Relaxed crystal structures

Ga2Al3O8 (C2/m), relaxed in r2SCAN:
{"group": "C2/m", "cell": {"a": 9.738, "b": 5.708, "c": 4.899, "beta": 111.75}, "sites": [["Ga", "4i", 0.3152, 0, 0.8567], ["Al", "2a", 0, 0, 0], ["Al", "4h", 0, 0.2595, 0.5], ["O", "4i", 0.1103, 0, 0.7439], ["O", "4i", 0.3874, 0, 0.2647], ["O", "8j", 0.1095, 0.2364, 0.2554]]}

Sr3LaAl3TaO12 (Amm2), relaxed in r2SCAN:
{"group": "Amm2", "cell": {"a": 3.886, "b": 10.851, "c": 10.89}, "sites": [["Sr", "2a", 0, 0, 0], ["Sr", "4d", 0, 0.2394, 0.2357], ["La", "2a", 0, 0, 0.4726], ["Al", "2b", 0.5, 0, 0.234], ["Al", "4e", 0.5, 0.2496, 0.9874], ["Ta", "2b", 0.5, 0, 0.7397], ["O", "2a", 0, 0, 0.2405], ["O", "2a", 0, 0, 0.7337], ["O", "4d", 0, 0.2445, 0.4859], ["O", "4e", 0.5, 0.1212, 0.3645], ["O", "4e", 0.5, 0.1243, 0.6076], ["O", "4e", 0.5, 0.1258, 0.1119], ["O", "4e", 0.5, 0.1282, 0.8633]]}

La8MgAl7O24 (Pm-3m), relaxed in r2SCAN:
{"group": "Pm-3m", "cell": {"a": 7.609}, "sites": [["La", "8g", 0.2488, 0.2488, 0.2488], ["Mg", "1a", 0, 0, 0], ["Al", "1b", 0.5, 0.5, 0.5], ["Al", "3c", 0, 0.5, 0.5], ["Al", "3d", 0.5, 0, 0], ["O", "6e", 0.2606, 0, 0], ["O", "6f", 0.2503, 0.5, 0.5], ["O", "12h", 0.2519, 0.5, 0]]}

Ga2Al3O8 (C2/m), relaxed in PBEsol:
{"group": "C2/m", "cell": {"a": 9.729, "b": 5.724, "c": 4.915, "beta": 111.72}, "sites": [["Ga", "4i", 0.3163, 0, 0.8575], ["Al", "2a", 0, 0, 0], ["Al", "4h", 0, 0.2591, 0.5], ["O", "4i", 0.1105, 0, 0.7438], ["O", "4i", 0.3871, 0, 0.2651], ["O", "8j", 0.11, 0.2358, 0.2561]]}

K8Li31Al8O32 (P1), relaxed in r2SCAN:
{"group": "P1", "cell": {"a": 5.522, "b": 10.573, "c": 15.296, "alpha": 90.2, "beta": 90.16, "gamma": 100.03}, "sites": [["K", "1a", 0, 0, 0], ["K", "1a", 0.0021, 0.5632, 0.2221], ["K", "1a", 0.2435, 0.9001, 0.3641], ["K", "1a", 0.2616, 0.4592, 0.5885], ["K", "1a", 0.4865, 0.5094, 0.0922], ["K", "1a", 0.5129, 0.0681, 0.886], ["K", "1a", 0.7494, 0.4034, 0.7148], ["K", "1a", 0.7595, 0.9604, 0.4941], ["Li", "1a", 0.0142, 0.309, 0.3123], ["Li", "1a", 0.0166, 0.2574, 0.8518], ["Li", "1a", 0.0405, 0.8603, 0.631], ["Li", "1a", 0.1127, 0.7757, 0.8699], ["Li", "1a", 0.0964, 0.2353, 0.1458], ["Li", "1a", 0.1469, 0.2237, 0.4447], ["Li", "1a", 0.1499, 0.6934, 0.7142], ["Li", "1a", 0.2129, 0.6025, 0.9524], ["Li", "1a", 0.239, 0.1536, 0.2725], ["Li", "1a", 0.2552, 0.2084, 0.7248], ["Li", "1a", 0.2571, 0.7554, 0.5306], ["Li", "1a", 0.3103, 1.0002, 0.1678], ["Li", "1a", 0.3273, 0.6044, 0.4124], ["Li", "1a", 0.4244, 0.359, 0.9043], ["Li", "1a", 0.447, 0.9651, 0.671], ["Li", "1a", 0.518, 0.8139, 0.7725], ["Li", "1a", 0.5062, 0.7519, 0.2278], ["Li", "1a", 0.5399, 0.357, 0.4535], ["Li", "1a", 0.6073, 0.2749, 0.216], ["Li", "1a", 0.6067, 0.7377, 0.9455], ["Li", "1a", 0.6458, 0.1887, 0.3684], ["Li", "1a", 0.6489, 0.7283, 0.6377], ["Li", "1a", 0.6969, 0.115, 0.1233], ["Li", "1a", 0.7441, 0.7109, 0.3593], ["Li", "1a", 0.7439, 0.6595, 0.8091], ["Li", "1a", 0.7561, 0.2524, 0.5534], ["Li", "1a", 0.8147, 0.5107, 0.9122], ["Li", "1a", 0.8309, 0.1056, 0.6724], ["Li", "1a", 0.922, 0.8551, 0.1734], ["Li", "1a", 0.944, 0.4604, 0.4161], ["Li", "1a", 0.9953, 0.706, 0.0555], ["Al", "1a", 0.3102, 0.5313, 0.8058], ["Al", "1a", 0.3183, 0.1119, 0.5641], ["Al", "1a", 0.4345, 0.8415, 0.0686], ["Al", "1a", 0.4468, 0.4347, 0.3094], ["Al", "1a", 0.804, 0.0293, 0.2726], ["Al", "1a", 0.8174, 0.6127, 0.5188], ["Al", "1a", 0.9098, 0.3577, 0.0207], ["Al", "1a", 0.9489, 0.9376, 0.7769], ["O", "1a", 0.01, 0.6525, 0.4258], ["O", "1a", 0.039, 0.5944, 0.8268], ["O", "1a", 0.0476, 0.1799, 0.5751], ["O", "1a", 0.1558, 0.2821, 0.9807], ["O", "1a", 0.2196, 0.8734, 0.7568], ["O", "1a", 0.2364, 0.8027, 0.1604], ["O", "1a", 0.251, 0.4066, 0.4023], ["O", "1a", 0.2653, 0.3672, 0.7834], ["O", "1a", 0.2714, 0.9421, 0.5548], ["O", "1a", 0.2746, 0.7747, 0.975], ["O", "1a", 0.2901, 0.3335, 0.228], ["O", "1a", 0.4696, 0.6347, 0.7275], ["O", "1a", 0.4781, 0.1813, 0.472], ["O", "1a", 0.4958, 0.5989, 0.2898], ["O", "1a", 0.4863, 0.0077, 0.0577], ["O", "1a", 0.502, 0.5546, 0.9008], ["O", "1a", 0.5157, 0.1553, 0.6558], ["O", "1a", 0.5329, 0.0936, 0.2547], ["O", "1a", 0.5474, 0.6814, 0.507], ["O", "1a", 0.702, 0.7712, 0.0802], ["O", "1a", 0.717, 0.3707, 0.3301], ["O", "1a", 0.7559, 0.3213, 0.9189], ["O", "1a", 0.7538, 0.9085, 0.683], ["O", "1a", 0.7562, 0.865, 0.2948], ["O", "1a", 0.7697, 0.4427, 0.5298], ["O", "1a", 0.7911, 0.8353, 0.8573], ["O", "1a", 0.7988, 0.2917, 0.118], ["O", "1a", 0.9652, 0.1307, 0.3538], ["O", "1a", 0.9746, 0.5251, 0.0288], ["O", "1a", 0.9792, 0.6841, 0.6106], ["O", "1a", 0.999, 0.1025, 0.7944], ["O", "1a", 0.9995, 0.0562, 0.1797]]}

Li4CuAl3O8 (R-3m), relaxed in r2SCAN:
{"group": "R-3m", "cell": {"a": 5.637, "c": 14.205}, "sites": [["Li", "3a", 0, 0, 0], ["Li", "9e", 0.5, 0, 0], ["Cu", "3b", 0, 0, 0.5], ["Al", "9d", 0.5, 0, 0.5], ["O", "6c", 0, 0, 0.239], ["O", "18h", 0.1612, 0.8388, 0.0937]]}

AlMoO4 (Cmmm), relaxed in r2SCAN:
{"group": "Cmmm", "cell": {"a": 6.315, "b": 6.573, "c": 2.859}, "sites": [["Al", "2a", 0, 0, 0], ["Mo", "2c", 0.5, 0, 0.5], ["O", "4h", 0.1991, 0, 0.5], ["O", "4i", 0, 0.2873, 0]]}

La3Al2O7 (I4/mmm), relaxed in r2SCAN:
{"group": "I4/mmm", "cell": {"a": 3.778, "c": 20.148}, "sites": [["La", "2a", 0, 0, 0], ["La", "4e", 0, 0, 0.1865], ["Al", "4e", 0, 0, 0.4053], ["O", "2b", 0, 0, 0.5], ["O", "4e", 0, 0, 0.3077], ["O", "8g", 0, 0.5, 0.0941]]}

La4Al3O10 (I4/mmm), relaxed in r2SCAN:
{"group": "I4/mmm", "cell": {"a": 3.779, "c": 27.734}, "sites": [["La", "4e", 0, 0, 0.2962], ["La", "4e", 0, 0, 0.4318], ["Al", "2a", 0, 0, 0], ["Al", "4e", 0, 0, 0.1372], ["O", "4c", 0, 0.5, 0], ["O", "4e", 0, 0, 0.0685], ["O", "4e", 0, 0, 0.2081], ["O", "8g", 0, 0.5, 0.1368]]}

Li2CuAlO4 (P2/m), relaxed in r2SCAN:
{"group": "P2/m", "cell": {"a": 4.926, "b": 2.836, "c": 5.024, "beta": 109.2}, "sites": [["Cu", "1a", 0, 0, 0], ["Al", "1e", 0.5, 0.5, 0], ["Li", "1f", 0, 0.5, 0.5], ["Li", "1g", 0.5, 0, 0.5], ["O", "2m", 0.2703, 0, 0.78], ["O", "2n", 0.7459, 0.5, 0.7771]]}
